Relaxed structures: Ti5Ga2N3

The amount of Hf in Ti5Ga2N3 was varied, by putting it in place of one Ti atom (site 1 of 3) in cells of 30 and 10 atoms. In each cell the atoms and the lattice relaxed.

Ti5Ga2N3 (R-3m), relaxed in HSE06:
{"group": "R-3m", "cell": {"a": 2.977, "c": 47.128}, "sites": [["Ga", "6c", 0, 0, 0.096], ["N", "3b", 0, 0, 0.5], ["N", "6c", 0, 0, 0.3596], ["Ti", "3a", 0, 0, 0], ["Ti", "6c", 0, 0, 0.191], ["Ti", "6c", 0, 0, 0.2831]]}

Ti5Ga2N3 (R-3m), relaxed in HSEsol:
{"group": "R-3m", "cell": {"a": 2.956, "c": 46.747}, "sites": [["Ga", "6c", 0, 0, 0.0961], ["N", "3b", 0, 0, 0.5], ["N", "6c", 0, 0, 0.3596], ["Ti", "3a", 0, 0, 0], ["Ti", "6c", 0, 0, 0.191], ["Ti", "6c", 0, 0, 0.283]]}

Hf substituting for Ti (site 1 of 3) in Ti5Ga2N3 (R-3m), 6.67% Hf, relaxed in r2SCAN:
{"group": "C2/m", "cell": {"a": 5.214, "b": 9.033, "c": 15.873, "beta": 96.28}, "sites": [["Ga", "4i", 0.0968, 0, 0.2903], ["Ga", "8j", 0.0967, 0.3333, 0.2902], ["Hf", "2a", 0, 0, 0], ["N", "2d", 0, 0.5, 0.5], ["N", "4h", 0, 0.1667, 0.5], ["N", "4i", 0.134, 0.5, 0.9186], ["N", "8j", 0.1423, 0.1694, 0.9186], ["Ti", "4g", 0, 0.3334, 0], ["Ti", "4i", 0.1908, 0, 0.5727], ["Ti", "4i", 0.2178, 0.5, 0.1545], ["Ti", "8j", 0.1908, 0.3333, 0.5726], ["Ti", "8j", 0.2189, 0.167, 0.1544]]}

Hf substituting for Ti (site 1 of 3) in Ti5Ga2N3 (R-3m), 6.67% Hf, relaxed in PBEsol:
{"group": "C2/m", "cell": {"a": 5.184, "b": 8.982, "c": 15.771, "beta": 96.28}, "sites": [["Ga", "4i", 0.0968, 0, 0.2903], ["Ga", "8j", 0.0967, 0.3333, 0.29], ["Hf", "2a", 0, 0, 0], ["N", "2d", 0, 0.5, 0.5], ["N", "4h", 0, 0.1667, 0.5], ["N", "4i", 0.1333, 0.5, 0.9181], ["N", "8j", 0.1424, 0.1697, 0.918], ["Ti", "4g", 0, 0.3333, 0], ["Ti", "4i", 0.1907, 0, 0.5723], ["Ti", "4i", 0.2178, 0.5, 0.1537], ["Ti", "8j", 0.1906, 0.3333, 0.5723], ["Ti", "8j", 0.2183, 0.1668, 0.1536]]}

Hf substituting for Ti (site 1 of 3) in Ti5Ga2N3 (R-3m), 6.67% Hf, relaxed in HSE06:
{"group": "C2/m", "cell": {"a": 5.181, "b": 8.975, "c": 15.893, "beta": 96.22}, "sites": [["Ga", "4i", 0.0967, 0, 0.2901], ["Ga", "8j", 0.0966, 0.3333, 0.2898], ["Hf", "2a", 0, 0, 0], ["N", "2d", 0, 0.5, 0.5], ["N", "4h", 0, 0.1667, 0.5], ["N", "4i", 0.1322, 0.5, 0.9189], ["N", "8j", 0.1434, 0.1704, 0.9189], ["Ti", "4g", 0, 0.3334, 0], ["Ti", "4i", 0.1908, 0, 0.5723], ["Ti", "4i", 0.2186, 0.5, 0.1539], ["Ti", "8j", 0.1906, 0.3333, 0.5723], ["Ti", "8j", 0.218, 0.1665, 0.1539]]}

Hf substituting for Ti (site 1 of 3) in Ti5Ga2N3 (R-3m), 20% Hf, relaxed in r2SCAN:
10
Lattice="1.5227 2.6374 0 -1.5227 2.6374 0 0 -1.7583 15.8566" pbc="T T T"
Hf 0 0 0
N 0 1.758 1.352
Ti 0 3.517 2.525
Ga 0 0 4.648
Ti 0 3.517 6.8
N 0 1.758 7.928
Ti 0 0 9.057
Ga 0 3.517 11.209
Ti 0 0 13.331
N 0 1.758 14.505

Hf substituting for Ti (site 1 of 3) in Ti5Ga2N3 (R-3m), 20% Hf, relaxed in PBEsol:
10
Lattice="1.5128 2.6202 0 -1.5128 2.6202 0 0 -1.7468 15.7716" pbc="T T T"
Hf 0 0 0
N 0 1.747 1.363
Ti 0 3.494 2.503
Ga 0 0 4.623
Ti 0 3.494 6.769
N 0 1.747 7.886
Ti 0 0 9.002
Ga 0 3.494 11.148
Ti 0 0 13.269
N 0 1.747 14.408

Hf substituting for Ti (site 1 of 3) in Ti5Ga2N3 (R-3m), 20% Hf, relaxed in HSE06:
10
Lattice="1.5162 2.6261 0 -1.5162 2.6261 0 0 -1.7508 15.8459" pbc="T T T"
Hf 0 0 0
N 0 1.751 1.359
Ti 0 3.502 2.518
Ga 0 0 4.643
Ti 0 3.502 6.807
N 0 1.751 7.923
Ti 0 0 9.039
Ga 0 3.502 11.203
Ti 0 0 13.328
N 0 1.751 14.487

Hf substituting for Ti (site 1 of 3) in Ti5Ga2N3 (R-3m), 20% Hf, relaxed in HSEsol:
10
Lattice="1.5052 2.6071 0 -1.5052 2.6071 0 0 -1.7381 15.7209" pbc="T T T"
Hf 0 0 0
N 0 1.738 1.357
Ti 0 3.476 2.503
Ga 0 0 4.608
Ti 0 3.476 6.751
N 0 1.738 7.86
Ti 0 0 8.97
Ga 0 3.476 11.113
Ti 0 0 13.218
N 0 1.738 14.364
